Relaxed structures: amorphous Zr36Al26Nb23Y15 oxide

A learned potential made each cell by melting and quenching, and DFT then relaxed it at 0 K.

A cell of the glass, with its volume free (Al9Nb8O65Y5Zr12), relaxed in r2SCAN+rVV10:
99
Lattice="10.7208 0 0 0 10.7208 0 0 0 10.7208" pbc="T T T"
O 6.709 2.415 0.019
Zr 4.868 3.288 0.085
O 6.554 5.038 0.054
Zr 2.82 0.597 0.165
O 10.185 7.373 0.284
O 1.438 1.891 0.388
O 3.971 5.271 0.66
O 6.315 7.664 0.731
O 8.538 10.203 0.924
Nb 6.759 9.572 1.023
O 9.583 2.605 1.172
Zr 7.821 3.762 1.188
O 3.994 2.022 1.339
O 0.32 9.546 1.591
O 5.662 0.051 1.807
Zr 5.74 5.994 1.802
O 2.913 10.419 2.063
O 7.886 5.661 2.214
O 5.946 3.828 2.265
Y 2.116 4.543 2.446
O 0.017 5.166 2.482
O 2.55 7.628 2.484
Al 1.713 9.191 2.551
O 7.462 8.888 2.757
Zr 9.403 9.532 2.836
Al 9.993 2.367 2.855
Zr 4.324 0.867 3.183
O 4.272 5.343 3.217
O 5.354 7.522 3.252
O 9.558 0.788 3.435
O 0.854 2.841 3.361
O 8.625 3.392 3.398
Nb 9.376 5.737 3.539
O 3.31 2.924 3.655
O 9.704 7.54 3.659
Al 4.835 3.761 3.845
Nb 3.609 7.194 3.974
O 0.899 9.412 4.165
O 5.744 2.183 4.272
O 2.255 5.785 4.448
O 5.519 10.368 4.425
O 2.794 0.733 4.704
Al 1.839 2.231 4.681
Y 6.764 8.519 4.854
O 3.358 8.789 4.854
O 8.83 9.618 4.858
O 7.908 5.346 4.972
Zr 7.369 3.385 5.057
Al 9.327 0.569 5.244
O 10.378 5.317 5.286
Al 2.171 9.961 5.294
O 5.458 4.295 5.52
Al 6.108 0.767 5.623
O 0.211 1.408 5.611
O 7.795 1.412 5.552
O 5.043 7.08 5.79
Y 10.421 8.453 6.032
O 2.173 3.195 6.134
Zr 1.538 5.239 6.258
O 8.588 7.489 6.478
O 1.882 7.305 6.696
O 6.606 9.971 6.825
O 4.973 1.405 6.867
Zr 8.932 5.597 6.93
O 1.399 9.883 6.874
Nb 5.164 5.709 6.967
O 9.554 10.576 7.004
O 8.038 3.549 7.062
O 3.397 4.939 7.307
Nb 0.448 1.16 7.575
O 6.901 5.821 7.554
Zr 3.592 2.776 7.716
O 0.175 5.583 7.705
O 3.839 9.186 7.871
Al 8.073 10.157 7.876
O 0.073 2.911 8.036
O 2.244 1.314 8.112
Nb 2.153 8.425 8.273
Zr 5.151 10.579 8.371
O 7.361 0.988 8.503
O 5.589 3.522 8.537
O 0.173 8.194 8.51
Nb 7.332 2.822 8.764
O 4.813 6.438 8.824
O 8.93 6.066 9.058
O 8.251 8.973 9.123
O 10.369 0.797 9.303
O 2.155 6.782 9.434
Y 6.998 7.061 9.443
O 4.298 1.35 9.542
O 3.247 3.804 9.513
Nb 0.012 6.336 9.636
Al 3.463 5.607 9.658
O 8.703 3.576 9.798
O 1.974 9.708 9.847
O 5.821 9.695 9.982
Zr 10.679 2.82 10.138
Y 10.219 9.495 10.245
O 0.608 4.72 10.486

A cell of the glass, with its volume free (Al9Nb8O67Y5Zr13), relaxed in r2SCAN+rVV10:
102
Lattice="10.8391 0 0 0 10.8391 0 0 0 10.8391" pbc="T T T"
O 4.113 4.293 0.027
O 10.604 0.517 0.414
Zr 6.232 4.419 0.503
Al 8.866 5.512 0.457
O 9.808 8.518 0.531
O 1.292 4.185 0.624
O 5.203 6.36 0.58
O 5.631 1.156 0.818
O 8.231 3.861 0.798
O 8.05 10.785 0.84
Nb 2.85 8.873 0.897
Zr 9.08 1.956 0.969
O 4.398 9.795 1.097
O 6.618 8.313 1.342
O 3.056 1.879 1.42
O 1.482 9.501 1.922
Zr 6.365 10.336 2
O 10.572 2.713 2.05
O 9.514 5.97 2.065
O 5.61 3.432 2.214
O 3.605 7.46 2.168
Al 4.705 1.89 2.263
Y 1.101 0.867 2.354
O 6.885 5.649 2.413
Zr 0.448 4.689 2.56
Nb 5.58 7.145 2.561
Y 10.539 8.379 2.562
O 8.126 1.68 2.735
O 1.144 6.688 2.682
O 2.442 4.588 3.2
Al 2.79 6.352 3.318
O 5.463 0.668 3.383
Al 8.413 6.112 3.49
O 7.759 9.862 3.524
O 10.452 10.555 3.532
O 5.252 8.814 3.621
O 4.677 5.851 3.796
O 3.924 2.35 3.856
Zr 6.118 4.24 4.079
O 1.337 1.849 4.245
O 7.157 7.213 4.231
O 2.543 10.175 4.174
Zr 8.875 0.72 4.259
O 8.23 4.528 4.302
O 9.747 7.228 4.347
O 0.207 4.281 4.537
Zr 2.392 3.4 4.894
O 2.937 7.274 4.874
O 6.532 2.493 5.078
Nb 3.621 9.054 5.068
Zr 6.762 9.334 5.215
Nb 4.944 1.508 5.307
O 4.457 3.86 5.634
O 5.025 10.414 5.684
Y 1.115 0.282 5.801
O 9.957 1.736 5.764
O 7.739 0.124 5.912
Zr 9.512 4.068 5.96
O 6.267 5.3 5.973
Al 7.155 6.766 6.07
O 5.422 7.74 6.138
O 10.431 9.489 6.074
O 3.063 1.629 6.188
O 2.333 4.985 6.229
Nb 9.887 7.741 6.189
Zr 4.22 5.95 6.288
O 8.758 5.959 6.478
O 7.992 8.297 6.541
O 2.764 9.363 6.702
O 8.257 3.167 7.215
O 0.353 6.975 7.229
O 5.26 1.71 7.347
Y 6.179 3.667 7.512
Y 8.828 1.081 7.643
O 0.091 4.287 7.605
Al 1.501 5.68 7.602
O 2.958 6.907 7.84
Al 3.33 1.163 7.912
O 1.602 0.595 8.003
O 4.919 5.336 8.188
Zr 3.276 8.906 8.677
O 4.314 10.624 8.659
O 10.096 10.458 8.928
O 2.056 4.829 9.124
O 7.444 0.477 9.186
O 3.659 2.169 9.354
O 4.941 7.914 9.426
Nb 0.099 3.874 9.491
Al 0.801 0.364 9.647
Zr 5.676 1.158 9.612
O 9.576 2.628 9.643
O 6.27 3.138 9.712
Zr 3.773 6.015 9.698
O 7.626 8.636 9.682
O 1.199 2.195 9.916
O 10.162 5.397 10.172
O 2.107 9.989 10.158
Nb 8.931 9.747 10.33
O 2.555 7.553 10.366
O 7.423 6.055 10.5
Al 6.418 7.564 10.463
Nb 2.713 3.04 10.813

A cell of the glass, with its volume free (Al9Nb8O65Y5Zr12), relaxed in r2SCAN+rVV10:
99
Lattice="10.703 0 0 0 10.703 0 0 0 10.703" pbc="T T T"
O 0.594 3.875 0.01
Y 2.1 10.083 0.183
O 3.457 1.228 0.3
O 9.665 6.436 0.289
O 9.051 2.911 0.715
O 0.769 1.18 0.754
O 4.964 4.081 1.005
Nb 9.235 8.525 1.016
O 8.331 10.11 1.257
Nb 0.148 2.635 1.61
Zr 7.741 1.371 1.698
O 2.141 3.241 1.681
Y 4.339 6.279 1.732
Y 8.312 5.03 1.84
O 0.161 8.807 1.847
O 2.03 6.03 1.856
O 2.887 9.804 2.182
O 8.284 7.484 2.347
O 5.862 1.035 2.386
O 6.3 5.776 2.578
O 9.605 1.552 2.745
O 10.406 4.605 2.655
Zr 5.166 3.02 2.819
O 7.359 3.167 2.778
O 5.249 8.002 2.793
Nb 1.915 4.62 3.157
O 3.732 4.647 3.386
Zr 1.399 9.222 3.418
Y 4.631 10.142 3.512
O 3.65 1.697 3.581
Nb 6.779 7.269 3.687
O 1.14 2.836 3.858
O 6.767 9.395 4.019
O 1.002 0.361 4.083
O 8.213 5.415 4.16
O 2.855 8.126 4.205
Al 10.025 5.058 4.476
Al 7.629 3.526 4.642
O 1.127 5.612 4.596
O 5.781 3.375 4.668
Zr 9.999 1.489 4.777
O 0.354 8.075 4.844
Nb 2.393 1.579 4.941
O 9.474 3.429 4.908
O 9.247 10.254 5.131
O 7.875 1.67 5.24
O 8.178 7.693 5.318
O 5.538 0.601 5.39
O 5.968 6.557 5.356
Al 1.933 7.214 5.41
Nb 7.207 10.527 5.459
O 3.051 10.635 5.602
Al 9.637 8.617 5.678
O 3.212 6.123 6.041
O 3.23 2.959 6.066
O 9.808 5.797 6.112
O 0.704 1.655 6.307
O 7.36 4.293 6.319
Nb 7.788 6.059 6.46
Y 5.416 2.641 6.713
Al 2.925 4.569 6.797
Al 4.839 6.515 6.774
O 1.932 8.227 6.926
O 7.242 9.747 7.135
O 1.263 4.296 7.208
O 9.724 8.749 7.442
O 4.563 8.186 7.467
Zr 3.333 9.839 7.51
O 4.505 4.845 7.634
Al 0.658 2.686 7.704
Al 10.387 5.142 7.656
O 4.619 0.767 7.866
O 6.419 6.598 7.871
O 9.851 3.482 8.186
O 8.788 5.876 8.204
O 6.582 3.243 8.526
Zr 0.727 8.317 8.527
O 1.727 10.118 8.649
O 0.579 6.261 8.691
O 8.87 1.053 8.818
Zr 8.449 9.865 8.824
O 1.696 2.177 8.984
Zr 5.662 8.235 9.253
O 4.285 2.862 9.39
Zr 8.295 2.87 9.429
O 6.565 10.085 9.626
Zr 5.33 4.605 9.689
O 4.111 9.604 9.699
Zr 5.1 0.879 9.809
Al 8.323 6.314 9.789
O 7.726 7.948 9.982
O 10.055 9.179 10.001
O 2.926 4.876 10.116
O 1.735 7.858 10.337
Nb 2.578 2.933 10.414
O 7.407 4.928 10.389
O 5.065 6.67 10.361
Zr 1.152 5.913 10.629
O 6.842 1.795 10.66

A cell of the glass, with its volume free (Al9Nb8O65Y5Zr12), relaxed in r2SCAN+rVV10:
99
Lattice="10.5794 0 0 0 10.5794 0 0 0 10.5794" pbc="T T T"
O 1.17 10.141 0.102
O 8.426 5.929 0.209
O 3.565 1.459 0.3
O 8.848 3.345 0.326
O 2.94 4.421 0.43
O 9.27 0.876 0.933
O 10.518 7.223 0.98
O 3.128 9.202 1.112
O 5.868 4.919 1.253
Al 7.468 0.594 1.432
O 1.122 2.067 1.464
Zr 4.362 3.477 1.471
Zr 1.678 5.803 1.494
Nb 2.325 0.611 1.613
O 5.677 0.73 1.605
Y 10.132 9.428 1.596
O 4.735 7.356 1.846
Zr 9.813 2.654 1.985
Nb 8.932 6.095 2.039
O 7.909 9.569 1.961
O 10.537 4.817 2.217
O 7.295 7.191 2.19
O 7.79 1.951 2.525
Al 3.504 8.414 2.724
O 3.643 1.968 2.839
O 3.362 5.098 2.816
O 2.066 7.275 2.878
O 1.054 10.457 2.89
O 7.884 4.822 2.988
Zr 5.797 5.932 3.063
O 9.506 7.588 3.246
Al 5.015 0.56 3.274
O 3.511 10.137 3.335
O 5.468 3.846 3.434
Nb 7.656 8.674 3.621
O 5.933 9.558 3.701
O 9.57 2.963 4.01
O 9.222 9.873 4.14
Zr 7.301 3.003 4.178
O 1.816 3.318 4.245
Al 2.931 6.197 4.249
O 4.218 7.476 4.244
O 5.541 1.658 4.628
O 6.862 7.064 4.556
Zr 3.799 3.075 4.712
Nb 0.263 4.048 5.01
Zr 0.086 7.357 5.013
O 1.424 5.738 5.052
Y 1.985 10.405 5.099
O 9.543 5.523 5.19
O 4.014 5.124 5.332
O 1.677 8.377 5.344
O 7.34 9.265 5.648
O 8.015 1.525 5.726
Zr 5.417 8.567 5.673
O 6.951 4.147 5.815
O 2.823 1.694 5.94
Nb 8.872 10.445 5.942
O 3.922 9.732 6.249
O 9.471 8.021 6.397
O 0.116 0.056 6.487
O 0.204 3.275 6.624
Y 7.956 6.169 6.596
O 5.65 6.853 6.78
O 4.475 3.236 6.928
Nb 4.773 5.24 7.143
Y 6.566 2.416 7.264
O 5.906 9.358 7.788
Zr 3.004 2.014 7.897
O 8.505 10.399 7.885
Al 4.118 9.948 8.001
O 3.357 5.759 8.145
O 2.277 0.136 8.178
O 6.266 4.581 8.184
O 9.351 5.536 8.17
O 4.802 1.002 8.573
O 7.827 7.506 8.562
Zr 0.192 10.23 8.603
O 8.042 2.88 8.721
O 2.038 3.526 8.667
Y 10.34 3.704 8.715
O 0.893 8.231 8.947
Nb 7.374 9.202 9.028
O 10.269 1.487 9.155
O 3.704 8.749 9.207
Al 2.4 5.115 9.462
Zr 9.861 7.012 9.491
O 5.622 6.312 9.808
O 0.714 5.406 9.935
O 9.249 9.117 9.938
Al 8.683 1.719 9.95
Zr 6.983 4.491 10.102
O 7.156 0.719 10.152
Al 2.173 8.655 10.176
Al 5.303 1.171 10.392
O 5.643 2.935 10.428
Nb 4.748 7.659 10.548
O 6.105 8.985 10.464
O 2.709 6.905 10.564

A cell of the glass, with its volume free (Al9Nb8O67Y5Zr13), relaxed in r2SCAN+rVV10:
102
Lattice="11.0039 0 0 0 11.0039 0 0 0 11.0039" pbc="T T T"
Zr 8.317 7.951 0.013
O 9.55 9.509 0.137
O 10.696 0.808 0.417
Zr 2.931 7.107 0.558
O 10.885 3.617 0.748
O 9.17 6.397 0.928
Zr 0.438 10.036 0.904
Nb 5.491 4.778 0.958
O 1.006 7.849 1.012
O 5.357 10.977 1.04
Al 6.208 1.516 1.205
O 3.579 5.283 1.164
O 5.208 2.976 1.357
Al 5.943 9.283 1.432
O 4.466 8.29 1.578
O 7.414 8.252 1.899
O 2.233 10.793 1.899
O 6.222 5.777 2.291
O 0.409 5.676 2.393
Zr 8.161 6.316 2.741
Zr 10.716 3.778 2.763
O 2.648 7.31 2.809
O 6.742 1.369 2.904
Nb 0.663 7.397 2.915
O 8.812 4.433 2.972
O 0.147 9.355 2.955
O 8.883 10.723 3.16
O 1.503 2.532 3.358
O 5.374 9.833 3.362
O 9.733 7.48 3.646
Nb 4.017 8.445 3.596
Zr 2.301 0.743 3.663
Al 5.626 0.467 4.038
O 10.122 2.219 3.995
Zr 8.342 1.457 4.248
Nb 9.536 9.445 4.292
O 4.092 1.215 4.469
O 7.185 6.154 4.649
O 2.734 9.47 4.598
O 5.588 3.487 4.673
O 0.21 4.354 4.846
O 1.234 7.152 4.888
O 4.815 7.44 4.876
O 0.958 0.718 5.141
Al 0.623 2.575 5.116
O 7.912 8.877 5.074
O 6.795 0.544 5.339
Nb 6.859 4.5 5.538
O 9.271 0.104 5.591
O 8.217 3.222 5.797
Al 0.465 5.796 5.769
Al 1.647 8.64 5.8
O 0.038 9.4 5.781
O 2.161 2.88 6.111
Zr 4.219 2.952 6.238
Zr 6.527 7.602 6.16
O 10.098 6.643 6.437
O 10.779 2.228 6.833
O 5.838 9.408 6.841
Nb 11.003 0.157 6.862
O 5.424 4.587 6.855
Zr 7.658 10.474 6.923
O 7.502 5.859 7.073
O 1.42 5.378 7.158
O 5.162 1.669 7.328
O 2.311 8.287 7.392
O 8.077 8.425 7.521
Al 1.643 3.69 7.64
O 8.003 1.334 7.824
O 1.493 10.735 7.795
Zr 9.105 3.049 7.893
O 5.33 7.112 7.903
Nb 9.141 6.868 7.991
O 3.355 3.875 8.105
O 9.708 10.514 8.06
Y 3.176 6.331 8.264
O 7.041 3.379 8.596
O 9.47 4.948 8.636
Al 2.416 9.471 8.773
Zr 6.407 5.324 8.912
Zr 5.396 8.995 8.917
O 6.704 10.713 8.879
Nb 6.18 1.658 8.956
O 3.957 10.372 8.985
O 0.982 3.534 9.273
O 9.891 2.203 9.486
O 7.602 6.839 9.463
O 10.147 7.408 9.452
O 3.537 8.031 9.762
Y 8.933 0.345 10.043
O 4.668 2.025 9.978
O 4.693 5.382 9.976
O 1.943 5.901 10.162
Y 3.026 3.747 10.336
O 1.678 9.907 10.34
Y 10.78 5.448 10.454
Al 0.333 2.312 10.605
O 6.4 8.864 10.698
O 7.238 1.538 10.788
O 6.952 4.706 10.843
Y 3.396 0.317 10.983
O 2.056 1.953 10.974

A cell of the glass, with its volume free (Al9Nb7O64Y6Zr12), relaxed in r2SCAN+rVV10:
98
Lattice="10.5176 0 0 0 10.5176 0 0 0 10.5176" pbc="T T T"
O 7.125 9.973 0.13
O 2.011 8.874 0.155
Nb 8.477 1.067 0.361
O 0.499 6.995 0.382
O 5.06 1.956 0.514
O 8.967 4.932 0.639
O 1.181 4.019 0.825
Y 8.813 7.058 0.895
O 3.198 6.924 1.012
O 4.396 9.665 1.015
O 10.31 0.966 1.062
O 5.567 5.455 1.201
O 7.778 2.515 1.331
Al 6.12 9.022 1.288
O 2.522 1.774 1.486
Al 1.656 7.695 1.631
Zr 5.997 3.465 1.657
Al 2.143 3.357 2.116
Al 4.16 5.967 2.101
O 8.311 0.19 2.162
Zr 4.132 0.743 2.192
O 7.094 7.712 2.178
O 0.232 8.612 2.38
Y 9.382 3.932 2.505
O 3.55 4.352 2.53
Nb 10.142 10.386 2.757
O 5.888 9.86 2.956
O 5.529 2.053 3.108
O 7.193 4.372 3.079
O 9.108 6.208 3.055
O 1.754 6.639 3.139
O 1.002 3.542 3.455
O 3.244 9.193 3.518
O 4.834 6.654 3.567
O 1.027 0.628 3.685
Zr 7.064 6.3 3.688
O 9.384 2.122 3.988
O 3.389 1.124 4.114
Y 7.301 0.796 4.182
Zr 0.034 7.179 4.167
O 9.136 9.776 4.256
Zr 5.024 8.624 4.352
Y 2.734 5.082 4.653
Nb 0.503 2.373 5.079
O 4.879 4.222 5.137
Zr 2.366 10.093 5.115
O 0.495 5.544 5.221
O 0.91 8.717 5.158
O 6.588 7.643 5.296
O 5.486 10.419 5.448
Zr 4.345 2.119 5.523
O 2.388 3.05 5.537
O 7.617 5.333 5.547
O 6.485 2.291 5.738
O 9.186 7.609 5.705
O 0.679 0.717 6.131
O 3.821 8.463 6.2
Zr 9.796 9.627 6.244
O 8.223 0.402 6.324
O 10.308 3.43 6.374
Nb 6.361 4.184 6.359
O 3.326 0.592 6.735
O 2.435 5.933 6.692
Zr 7.781 7.035 7.064
Nb 0.519 5.208 7.152
Al 2.76 7.515 7.417
Zr 5.189 9.843 7.401
Al 7.468 1.51 7.479
O 4.78 3.293 7.454
O 7.666 3.264 7.637
O 6.108 5.702 7.602
O 1.698 9.003 7.648
O 9.249 5.572 7.744
O 6.752 8.689 7.992
O 9.267 8.652 7.981
O 5.826 1.09 8.164
Al 2.444 0.114 8.268
O 0.932 6.869 8.413
O 1.092 4.089 8.533
O 8.293 0.639 8.903
O 3.646 7.069 8.938
O 3.849 9.685 8.889
O 2.977 1.735 9.042
O 0.848 0.106 9.136
Al 7.995 9.397 9.13
Nb 4.589 2.681 9.239
Zr 8.355 4.358 9.333
Nb 0.549 8.625 9.402
O 7.614 6.468 9.509
Zr 5.535 6.016 9.657
O 3.906 4.354 9.805
O 9.357 2.625 9.858
O 6.421 3.92 9.884
Y 1.994 5.561 9.975
Y 1.001 2.184 10.076
Al 3.818 8.486 10.282
O 9.408 9.002 10.322
O 5.526 7.833 10.5
